Relaxed crystal structures

ZrTiIr2Sb2 (P-4m2), relaxed in HSE06:
{"group": "P-4m2", "cell": {"a": 4.391, "c": 6.209}, "sites": [["Ti", "1a", 0, 0, 0], ["Zr", "1c", 0.5, 0.5, 0.5], ["Sb", "1d", 0, 0, 0.5], ["Sb", "1b", 0.5, 0.5, 0], ["Ir", "2g", 0, 0.5, 0.2419]]}

ZrTiIr2As2 (P-4m2), relaxed in HSE06:
{"group": "P-4m2", "cell": {"a": 4.235, "c": 5.988}, "sites": [["Ti", "1a", 0, 0, 0], ["Zr", "1c", 0.5, 0.5, 0.5], ["As", "1d", 0, 0, 0.5], ["As", "1b", 0.5, 0.5, 0], ["Ir", "2g", 0, 0.5, 0.2385]]}

ZrTiRu4Ge2 (P4/mmm), relaxed in HSE06:
{"group": "P4/mmm", "cell": {"a": 4.321, "c": 6.131}, "sites": [["Ti", "1a", 0, 0, 0], ["Zr", "1d", 0.5, 0.5, 0.5], ["Ge", "1b", 0, 0, 0.5], ["Ge", "1c", 0.5, 0.5, 0], ["Ru", "4i", 0, 0.5, 0.2412]]}

ZrTiIr4Zn2 (P4/mmm), relaxed in r2SCAN:
{"group": "P4/mmm", "cell": {"a": 4.364, "c": 6.236}, "sites": [["Ti", "1a", 0, 0, 0], ["Zr", "1d", 0.5, 0.5, 0.5], ["Zn", "1b", 0, 0, 0.5], ["Zn", "1c", 0.5, 0.5, 0], ["Ir", "4i", 0, 0.5, 0.2385]]}

ZrTiRu2Rh2Al2 (P-4m2), relaxed in HSE06:
{"group": "P-4m2", "cell": {"a": 4.333, "c": 6.15}, "sites": [["Ti", "1a", 0, 0, 0], ["Zr", "1c", 0.5, 0.5, 0.5], ["Al", "1d", 0, 0, 0.5], ["Al", "1b", 0.5, 0.5, 0], ["Ru", "2g", 0, 0.5, 0.2399], ["Rh", "2g", 0, 0.5, 0.7582]]}

ZrTiRu2Ir2Al2 (P-4m2), relaxed in HSE06:
{"group": "P-4m2", "cell": {"a": 4.343, "c": 6.166}, "sites": [["Ti", "1a", 0, 0, 0], ["Zr", "1c", 0.5, 0.5, 0.5], ["Al", "1d", 0, 0, 0.5], ["Al", "1b", 0.5, 0.5, 0], ["Ru", "2g", 0, 0.5, 0.2406], ["Ir", "2g", 0, 0.5, 0.7594]]}

ZrTiRu2Rh2Al2 (R3m), relaxed in HSE06:
{"group": "R3m", "cell": {"a": 4.335, "c": 21.29}, "sites": [["Ti", "3a", 0, 0, 0], ["Ru", "3a", 0, 0, 0.1222], ["Al", "3a", 0, 0, 0.2522], ["Rh", "3a", 0, 0, 0.3731], ["Zr", "3a", 0, 0, 0.5], ["Ru", "3a", 0, 0, 0.6271], ["Al", "3a", 0, 0, 0.7478], ["Rh", "3a", 0, 0, 0.8774]]}

ZrTiRu4Sn2 (P4/mmm), relaxed in HSE06:
{"group": "P4/mmm", "cell": {"a": 4.463, "c": 6.323}, "sites": [["Ti", "1a", 0, 0, 0], ["Zr", "1d", 0.5, 0.5, 0.5], ["Sn", "1b", 0, 0, 0.5], ["Sn", "1c", 0.5, 0.5, 0], ["Ru", "4i", 0, 0.5, 0.2426]]}

ZrTiRu3RhAlSi (R3m), relaxed in HSE06:
{"group": "R3m", "cell": {"a": 4.299, "c": 21.19}, "sites": [["Ti", "3a", 0, 0, 0], ["Ru", "3a", 0, 0, 0.121], ["Al", "3a", 0, 0, 0.2525], ["Ru", "3a", 0, 0, 0.3738], ["Zr", "3a", 0, 0, 0.4985], ["Ru", "3a", 0, 0, 0.6272], ["Si", "3a", 0, 0, 0.7446], ["Rh", "3a", 0, 0, 0.876]]}

ZrTiRu2Rh2Al2 (I-42d), relaxed in HSE06:
{"group": "I-42d", "cell": {"a": 6.138, "c": 12.258}, "sites": [["Ti", "4a", 0, 0, 0], ["Zr", "4b", 0, 0, 0.5], ["Al", "8c", 0, 0, 0.2503], ["Ru", "8d", 0.2399, 0.25, 0.125], ["Rh", "8d", 0.7582, 0.25, 0.125]]}

ZrTiRu2Rh2Al2 (P4mm), relaxed in HSE06:
{"group": "P4mm", "cell": {"a": 4.338, "c": 6.149}, "sites": [["Ti", "1a", 0, 0, 0.004], ["Al", "1a", 0, 0, 0.4857], ["Al", "1b", 0.5, 0.5, 1.0014], ["Zr", "1b", 0.5, 0.5, 0.4908], ["Ru", "2c", 0.5, 0, 0.2353], ["Rh", "2c", 0.5, 0, 0.7534]]}

ZrTiRu2Rh2Al2 (R-3m), relaxed in HSE06:
{"group": "R-3m", "cell": {"a": 4.332, "c": 21.327}, "sites": [["Ti", "3a", 0, 0, 0], ["Zr", "3b", 0, 0, 0.5], ["Rh", "6c", 0, 0, 0.1231], ["Al", "6c", 0, 0, 0.2542], ["Ru", "6c", 0, 0, 0.3739]]}
